Relaxed structures from a DFT study of the aqueous equilibrium [Zn(H2O)6]²⁺ + C5H8NO2⁻ ⇌ [Zn(C5H8NO2)(H2O)4]⁺ + 2 H2O; ligand, in any protonation state: L-prolinate

They can include metastable forms and fragments. Learned potentials proposed many of the starting structures.

A dissolved species (5 C, 16 H, 1 N, 6 O and 1 Zn atoms, charge +1, singlet), relaxed in B3LYP-D4 in a continuum of water:
29
pbc="F F F"
Zn 0.637 0.336 -1.037
O 0.84 -1.711 -0.961
C 0.599 -2.25 0.172
O 0.675 -3.475 0.394
C 0.18 -1.346 1.339
C -1.259 -1.621 1.82
C -1.653 -0.298 2.482
C -1.052 0.737 1.529
N 0.209 0.113 1.015
H 0.885 -1.547 2.16
H -1.303 -2.485 2.496
H -1.913 -1.825 0.956
H -2.74 -0.179 2.598
H -1.188 -0.219 3.478
H -1.732 0.924 0.685
H -0.819 1.7 2.002
H 1.003 0.532 1.499
O 1.21 0.415 -3.113
O -1.408 0.122 -1.768
O 0.396 2.475 -1.048
O 2.769 0.663 -0.63
H 2.003 0.945 -3.298
H 0.527 0.755 -3.714
H -1.52 -0.678 -2.306
H -1.725 0.851 -2.325
H 0.254 2.849 -1.932
H -0.341 2.807 -0.51
H 3.328 -0.059 -0.961
H 3.14 1.469 -1.022

A dissolved species (5 C, 14 H, 1 N, 5 O and 1 Zn atoms, charge +1, singlet), relaxed in B3LYP-D4 in a continuum of water:
26
pbc="F F F"
Zn 1.211 -0.38 -0.708
O 1.781 -0.038 1.229
C 0.983 0.695 1.912
O 1.175 1.02 3.098
C -0.291 1.213 1.229
C -1.585 0.776 1.958
C -2.601 0.615 0.823
C -1.747 0.017 -0.292
N -0.438 0.737 -0.185
H -0.212 2.31 1.218
H -1.887 1.509 2.718
H -1.425 -0.191 2.46
H -2.997 1.596 0.513
H -3.45 -0.03 1.094
H -2.153 0.146 -1.304
H -1.58 -1.057 -0.117
H -0.477 1.557 -0.793
O 1.163 -2.437 -0.45
O 0.583 -0.615 -2.74
O 3.012 0.3 -1.458
H 3.772 0.209 -0.859
H 1.413 -2.983 -1.214
H 1.106 -1.231 -3.278
H 3.3 -0.061 -2.313
H 1.682 -2.773 0.3
H -0.338 -0.905 -2.84

A dissolved species (5 C, 18 H, 1 N, 7 O and 1 Zn atoms, charge +1, singlet), relaxed in B3LYP-D4 in a continuum of water:
32
pbc="F F F"
Zn 1.055 -0.205 -0.404
O -1.23 -2.452 1.758
C -0.848 -1.311 2.127
O 0.05 -1.092 2.991
C -1.465 -0.067 1.464
C -2.517 -0.268 0.375
C -2.47 1.04 -0.453
C -1.223 1.791 0.054
N -0.424 0.761 0.779
H -1.892 0.54 2.284
H -2.249 -1.132 -0.248
H -3.506 -0.465 0.811
H -3.368 1.655 -0.305
H -2.393 0.821 -1.527
H -1.508 2.581 0.767
H -0.627 2.247 -0.746
H 0.155 1.221 1.486
O 2.752 -1.054 -1.476
O 2.195 -0.778 1.349
O 0.22 0.201 -2.337
O 0.224 -2.171 -0.604
O 2.175 1.663 -0.481
H 2.953 -0.618 -2.319
H 3.584 -1.044 -0.977
H 1.562 -0.888 2.101
H 2.805 -0.074 1.621
H 0.149 -0.589 -2.896
H 0.709 0.851 -2.867
H 0.927 -2.836 -0.673
H -0.35 -2.462 0.142
H 1.669 2.473 -0.652
H 2.885 1.661 -1.144

A dissolved species (5 C, 12 H, 1 N, 4 O and 1 Zn atoms, charge +1, singlet), relaxed in B3LYP-D4 in a continuum of water:
23
pbc="F F F"
Zn -0.927 1.435 -0.382
O -1.068 0.325 -2.008
C -0.16 -0.586 -2.094
O -0.051 -1.357 -3.057
C 0.849 -0.725 -0.944
C 0.837 -2.136 -0.307
C 1.137 -1.873 1.172
C 0.381 -0.572 1.431
N 0.604 0.235 0.188
H 1.838 -0.503 -1.371
H 1.565 -2.801 -0.791
H -0.162 -2.588 -0.414
H 0.803 -2.689 1.829
H 2.217 -1.72 1.329
H -0.696 -0.765 1.543
H 0.727 0 2.302
H 1.451 0.793 0.318
O -0.752 3.394 -0.803
O -2.554 1.451 0.805
H -0.636 3.994 -0.046
H -2.575 0.768 1.497
H -0.058 3.63 -1.443
H -2.77 2.291 1.246

A dissolved species (5 C, 12 H, 1 N, 4 O and 1 Zn atoms, charge +1, singlet), relaxed in B3LYP-D4 in a continuum of water:
23
pbc="F F F"
Zn -0.929 1.438 -0.381
O -1.07 0.331 -2.009
C -0.161 -0.58 -2.097
O -0.054 -1.35 -3.06
C 0.85 -0.718 -0.948
C 0.844 -2.131 -0.314
C 1.143 -1.869 1.166
C 0.383 -0.572 1.427
N 0.604 0.24 0.186
H 1.838 -0.491 -1.377
H 1.575 -2.791 -0.799
H -0.152 -2.586 -0.422
H 0.812 -2.688 1.821
H 2.223 -1.713 1.324
H -0.695 -0.768 1.536
H 0.725 -0.001 2.299
H 1.45 0.798 0.317
O -0.752 3.399 -0.791
O -2.563 1.447 0.798
H -0.691 4.002 -0.03
H -2.629 0.706 1.424
H -0.023 3.644 -1.387
H -2.729 2.254 1.316

A dissolved species with 12 outer waters (5 C, 40 H, 1 N, 18 O and 1 Zn atoms, charge +1, singlet), relaxed in B3LYP-D4 in a continuum of water:
65
pbc="F F F"
Zn -0.393 0.517 0.077
O -0.084 -1.523 0.516
C -0.432 -1.904 1.683
O -0.367 -3.087 2.088
C -0.964 -0.861 2.664
C -2.442 -1.085 3.042
C -2.875 0.305 3.513
C -2.177 1.23 2.512
N -0.9 0.536 2.155
H -0.343 -0.949 3.57
H -2.553 -1.867 3.805
H -3.017 -1.388 2.152
H -3.967 0.44 3.517
H -2.502 0.49 4.534
H -2.789 1.353 1.61
H -1.955 2.227 2.912
H -0.129 1.012 2.624
O 0.243 0.342 -1.959
O -2.392 0.018 -0.505
O -0.836 2.601 -0.164
O 1.719 1.01 0.52
H 1.215 0.256 -2.111
H -0.17 -0.336 -2.551
H -2.562 -0.766 -1.085
H -2.922 0.773 -0.838
H -0.413 2.942 -0.992
H -0.52 3.179 0.583
H 2.318 0.234 0.394
H 2.081 1.703 -0.082
O 2.789 2.729 -1.372
H 3.598 3.24 -1.22
H 3.057 1.929 -1.884
O 1.341 -3.325 -3.433
H 1.518 -3.249 -2.458
H 2.156 -3.03 -3.866
O 0.314 3.109 -2.574
H 0.193 2.14 -2.647
H 1.239 3.182 -2.249
O 3.404 -1.081 -0.103
H 4.222 -1.322 0.355
H 2.904 -1.923 -0.273
O -0.69 -1.579 -3.642
H 0.064 -2.232 -3.657
H -0.841 -1.316 -4.562
O -3.438 2.518 -1.077
H -4.104 2.786 -0.426
H -2.57 2.723 -0.658
O 0.01 4.092 1.915
H 0.526 4.864 1.638
H 0.658 3.492 2.363
O 2.971 0.24 -2.425
H 3.307 -0.301 -1.67
H 3.339 -0.147 -3.232
O 1.65 2.181 2.973
H 2.507 2.396 3.37
H 1.848 1.725 2.118
O -2.745 -2.219 -1.99
H -2.055 -2.068 -2.682
H -3.584 -2.278 -2.471
O 1.71 -3.055 -0.768
H 1.653 -3.894 -0.252
H 0.976 -2.51 -0.377
O 1.131 -5.075 1.008
H 0.544 -5.761 0.655
H 0.526 -4.385 1.388
